Relaxed structures from a DFT study of gaseous Nb(NtBu)(NEt2)3; name: (tert-butylimido)tris(diethylamido)niobium (TBTDEN)

They can include metastable forms and fragments. An ion may have rearranged or come apart. Learned potentials proposed many of the starting structures.

The neutral form of Nb(NtBu)(NEt2)3 (16 C, 39 H, 4 N and 1 Nb atoms, singlet), relaxed in ωB97X-D3(BJ):
60
pbc="F F F"
Nb 0.037 0.061 0.161
C -3.003 -0.399 -2.412
C -1.747 -1.243 -2.143
C -2.146 -2.656 -1.688
C -0.895 -1.318 -3.419
N -0.966 -0.625 -1.098
H -3.626 -0.329 -1.507
H -2.722 0.621 -2.714
H -3.61 -0.847 -3.216
H -2.743 -2.606 -0.765
H -1.246 -3.256 -1.481
H -2.739 -3.168 -2.463
H -0.58 -0.308 -3.726
H -1.462 -1.775 -4.246
H 0.01 -1.919 -3.243
C -3.039 -0.479 1.718
C -1.851 -1.215 2.325
N -0.58 -0.613 1.945
C 0.465 -0.741 2.953
C 0.971 -2.17 3.147
H -2.98 -0.494 0.621
H -3.046 0.575 2.041
H -3.99 -0.946 2.02
H -1.894 -2.284 2.038
H -1.941 -1.188 3.429
H 0.102 -0.335 3.919
H 1.322 -0.103 2.67
H 1.367 -2.558 2.196
H 0.161 -2.837 3.479
H 1.773 -2.209 3.903
C -2.39 2.989 -0.591
C -0.922 2.782 -0.965
N -0.167 2.043 0.039
C 0.208 2.808 1.224
C 1.317 3.835 0.985
H -2.884 2.015 -0.451
H -2.496 3.56 0.345
H -2.926 3.54 -1.381
H -0.864 2.224 -1.912
H -0.446 3.762 -1.157
H -0.677 3.312 1.661
H 0.54 2.102 2.008
H 1.007 4.6 0.257
H 2.222 3.347 0.593
H 1.577 4.354 1.922
C 3.741 1.138 -0.628
C 2.943 0.328 0.393
N 1.911 -0.522 -0.189
C 2.379 -1.554 -1.105
C 3.379 -2.531 -0.487
H 3.059 1.728 -1.259
H 4.338 0.486 -1.285
H 4.437 1.827 -0.122
H 3.63 -0.264 1.028
H 2.455 1.038 1.088
H 1.495 -2.111 -1.446
H 2.826 -1.102 -2.013
H 4.33 -2.042 -0.223
H 2.965 -2.985 0.428
H 3.612 -3.34 -1.198

The cation of Nb(NtBu)(NEt2)3 (16 C, 39 H, 4 N and 1 Nb atoms, charge +1, doublet), relaxed in ωB97X-D3(BJ):
60
pbc="F F F"
Nb 0.318 0.114 0.009
C -0.909 -1.602 -3.421
C -1.556 -1.468 -2.036
C -2.862 -0.668 -2.141
C -1.831 -2.853 -1.434
N -0.633 -0.773 -1.155
H -0.649 -0.612 -3.825
H 0.004 -2.212 -3.371
H -1.609 -2.087 -4.119
H -2.68 0.325 -2.578
H -3.324 -0.538 -1.15
H -3.585 -1.195 -2.782
H -0.898 -3.427 -1.334
H -2.521 -3.422 -2.076
H -2.292 -2.756 -0.438
C -2.198 0.987 2.939
C -2.095 -0.223 2
N -0.705 -0.57 1.778
C -0.095 -1.465 2.74
C -0.014 -2.881 2.151
H -1.703 1.861 2.492
H -1.739 0.778 3.916
H -3.259 1.227 3.102
H -2.555 0.012 1.03
H -2.616 -1.094 2.434
H -0.675 -1.466 3.676
H 0.922 -1.101 2.957
H 0.598 -2.887 1.237
H -1.016 -3.263 1.905
H 0.445 -3.555 2.889
C -1.095 2.794 -2.305
C -1.311 2.52 -0.82
N -0.094 2.034 -0.151
C 0.821 3.117 0.24
C 0.483 3.718 1.602
H -0.316 3.555 -2.468
H -0.785 1.872 -2.819
H -2.023 3.159 -2.771
H -1.66 3.433 -0.307
H -2.109 1.773 -0.697
H 1.853 2.738 0.25
H 0.804 3.9 -0.536
H 0.592 2.967 2.402
H -0.551 4.095 1.63
H 1.153 4.56 1.833
C 3.976 1.125 0.729
C 2.788 0.276 1.176
N 2.16 -0.523 0.12
C 3.021 -1.548 -0.46
C 2.327 -2.359 -1.538
H 3.729 1.709 -0.17
H 4.846 0.495 0.494
H 4.277 1.819 1.529
H 3.089 -0.384 2.011
H 2.013 0.95 1.616
H 3.919 -1.07 -0.885
H 3.372 -2.21 0.354
H 1.434 -2.869 -1.146
H 2.009 -1.711 -2.368
H 3.013 -3.121 -1.937

The anion of Nb(NtBu)(NEt2)3 (16 C, 39 H, 4 N and 1 Nb atoms, charge -1, doublet), relaxed in ωB97X-D3(BJ):
60
pbc="F F F"
Nb 0.015 0.341 0.09
C 0.28 -2.027 -2.967
C -0.954 -1.197 -2.563
C -1.347 -0.28 -3.739
C -2.13 -2.145 -2.253
N -0.667 -0.389 -1.417
H 1.131 -1.356 -3.168
H 0.571 -2.698 -2.144
H 0.092 -2.638 -3.869
H -0.513 0.402 -3.974
H -2.216 0.335 -3.457
H -1.599 -0.856 -4.648
H -1.872 -2.801 -1.408
H -2.395 -2.774 -3.123
H -3.012 -1.553 -1.96
C -2.771 0.297 2.061
C -2.034 -1.034 1.941
N -0.614 -0.88 1.667
C 0.108 -2.098 1.994
C -0.202 -3.306 1.097
H -2.665 0.887 1.138
H -2.363 0.899 2.889
H -3.847 0.133 2.245
H -2.546 -1.64 1.161
H -2.17 -1.594 2.894
H -0.092 -2.388 3.052
H 1.186 -1.901 1.924
H 0.011 -3.05 0.048
H -1.261 -3.608 1.16
H 0.415 -4.178 1.38
C -2.686 2.781 -1.149
C -1.159 2.92 -1.091
N -0.547 2.335 0.088
C -0.681 3.161 1.266
C 0.182 2.648 2.416
H -2.952 1.713 -1.179
H -3.171 3.235 -0.269
H -3.098 3.269 -2.051
H -0.74 2.434 -1.985
H -0.89 3.999 -1.16
H -0.382 4.208 1.034
H -1.736 3.226 1.618
H 1.243 2.653 2.127
H -0.089 1.612 2.681
H 0.058 3.272 3.317
C 3.645 -1.265 -0.879
C 2.95 0.09 -0.686
N 2.06 0.149 0.458
C 2.724 0.027 1.74
C 3.805 1.084 2.014
H 2.891 -2.067 -0.935
H 4.327 -1.498 -0.045
H 4.24 -1.279 -1.81
H 3.728 0.886 -0.655
H 2.349 0.301 -1.586
H 1.952 0.104 2.523
H 3.192 -0.974 1.884
H 4.684 0.955 1.362
H 3.408 2.098 1.843
H 4.157 1.019 3.059
